Relaxed structures: Fm-3m NbN(100) on R-3m CuFeO2(01-12)

4 cells of NbN(100) on 1 of CuFeO2(01-12), with [011] along [2-1-10]; the film is strained by −3.6% and −3.7% in the plane and +1.6% along its normal. The learned potential PET-MAD placed the film on the substrate, for up to three pairs of terminations. DFT then relaxed up to 6 Å on each side of the interface, with the rest of the substrate held and the rest of the film rigid, and the same atoms of each slab alone.

The interface (18 Cu, 18 Fe, 24 N, 24 Nb and 36 O atoms), relaxed in r2SCAN+rVV10:
120
Lattice="3.0016 0 0 0 11.9999 0 0 0 48" pbc="T T F"
O 1.499 4.728 6.962
O 1.498 10.728 6.961
Cu 1.502 2.951 7.522
Fe 3 5.736 7.53
Cu 1.501 8.951 7.522
Fe 3 11.736 7.53
O 1.503 1.114 7.892
O 1.502 7.114 7.892
O 0 5.502 9.44
O 0 11.503 9.441
Fe 1.5 0.735 9.864
Cu 0.003 3.718 9.934
Fe 1.5 6.735 9.864
Cu 0.003 9.719 9.933
O 0.001 1.932 10.399
O 0.001 7.932 10.399
O 1.501 0.239 11.789
O 1.501 6.239 11.789
Fe 0 1.495 12.315
Cu 1.501 4.495 12.315
Fe 0 7.495 12.315
Cu 1.501 10.495 12.315
O 1.501 2.751 12.841
O 1.501 8.751 12.841
O 0 0.99 14.277
O 0 6.99 14.277
Fe 1.501 2.246 14.804
Cu 0 5.246 14.804
Fe 1.501 8.246 14.804
Cu 0 11.246 14.804
O 0 3.502 15.33
O 0 9.502 15.33
O 1.501 1.741 16.766
O 1.501 7.741 16.766
Fe 0 2.997 17.292
Cu 1.501 5.997 17.292
Fe 0 8.997 17.292
Cu 1.501 11.996 17.292
O 1.501 4.252 17.819
O 1.501 10.252 17.819
O 0 2.492 19.255
O 0 8.492 19.255
Cu 0 0.748 19.781
Fe 1.501 3.748 19.781
Cu 0 6.747 19.781
Fe 1.501 9.747 19.781
O 0 5.003 20.307
O 0 11.003 20.307
O 1.501 3.243 21.744
O 1.501 9.243 21.744
Cu 1.501 1.498 22.27
Fe 0 4.498 22.27
Cu 1.501 7.498 22.27
Fe 0 10.498 22.27
O 1.5 5.757 22.775
O 1.5 11.757 22.775
O 3 3.998 24.235
O 3 9.998 24.235
Cu 2.999 2.252 24.704
Fe 1.499 5.257 24.718
Cu 2.999 8.252 24.704
Fe 1.499 11.257 24.718
O 2.999 0.512 25.208
O 2.999 6.512 25.208
O 1.498 4.77 26.803
O 1.498 10.77 26.803
Cu 1.497 2.97 26.909
Cu 1.497 8.97 26.909
Fe 2.998 0.039 27.144
Fe 2.998 6.039 27.144
O 1.497 1.284 27.594
O 1.497 7.284 27.594
N 2.997 5.745 29.35
N 2.997 11.745 29.35
N 2.997 2.791 29.524
N 2.997 8.791 29.524
Nb 1.496 1.283 29.678
Nb 1.496 4.272 29.736
Nb 1.496 7.283 29.678
Nb 1.496 10.272 29.736
Nb 2.996 2.75 31.731
Nb 2.996 5.792 31.677
Nb 2.996 8.75 31.731
Nb 2.996 11.792 31.677
N 1.495 4.27 31.969
N 1.495 10.27 31.969
N 1.495 1.269 32.053
N 1.495 7.269 32.054
N 2.996 5.758 33.974
N 2.996 11.758 33.974
N 2.996 2.768 34.111
N 2.996 8.768 34.111
Nb 1.495 1.233 34.32
Nb 1.495 4.294 34.332
Nb 1.495 7.233 34.32
Nb 1.495 10.294 34.332
N 1.496 1.261 36.458
Nb 2.997 2.762 36.457
N 1.496 4.261 36.458
Nb 2.997 5.762 36.457
N 1.496 7.261 36.458
Nb 2.997 8.762 36.457
N 1.496 10.261 36.458
Nb 2.997 11.762 36.457
N 2.998 2.76 38.644
N 2.998 5.76 38.644
N 2.998 8.76 38.644
N 2.998 11.76 38.644
Nb 1.497 1.261 38.889
Nb 1.497 4.261 38.889
Nb 1.497 7.261 38.889
Nb 1.497 10.261 38.889
Nb 0.002 2.754 40.823
Nb 0.002 5.754 40.823
Nb 0.002 8.754 40.823
Nb 0.002 11.754 40.823
N 1.503 1.255 41.139
N 1.503 4.255 41.139
N 1.503 7.255 41.139
N 1.503 10.255 41.139

The strained slab of Fm-3m NbN(100) alone (24 N and 24 Nb atoms), relaxed in r2SCAN+rVV10:
48
Lattice="3.0016 0 0 0 11.9999 0 0 0 25.6" pbc="T T F"
N 2.994 2.779 6.872
N 2.994 5.779 6.87
N 2.994 8.779 6.872
N 2.994 11.779 6.87
Nb 1.493 1.279 7.261
Nb 1.493 4.28 7.261
Nb 1.494 7.279 7.261
Nb 1.493 10.28 7.261
Nb 2.994 2.779 9.215
Nb 2.994 5.779 9.215
Nb 2.994 8.779 9.215
Nb 2.994 11.779 9.215
N 1.493 1.279 9.454
N 1.493 4.279 9.455
N 1.493 7.279 9.454
N 1.493 10.279 9.455
N 2.993 2.779 11.509
N 2.993 5.779 11.506
N 2.993 8.779 11.509
N 2.993 11.779 11.506
Nb 1.492 1.278 11.809
Nb 1.492 4.279 11.809
Nb 1.492 7.278 11.809
Nb 1.492 10.279 11.809
N 1.493 1.279 13.927
Nb 2.994 2.779 13.926
N 1.493 4.279 13.927
Nb 2.994 5.779 13.926
N 1.493 7.279 13.927
Nb 2.994 8.779 13.926
N 1.493 10.279 13.927
Nb 2.994 11.779 13.926
N 2.994 2.778 16.113
N 2.994 5.778 16.113
N 2.994 8.778 16.113
N 2.994 11.778 16.113
Nb 1.493 1.279 16.358
Nb 1.493 4.279 16.358
Nb 1.493 7.279 16.358
Nb 1.493 10.279 16.358
Nb 3 2.771 18.293
Nb 3 5.771 18.293
Nb 3 8.771 18.293
Nb 3 11.771 18.293
N 1.5 1.273 18.608
N 1.5 4.273 18.608
N 1.5 7.273 18.608
N 1.5 10.273 18.608
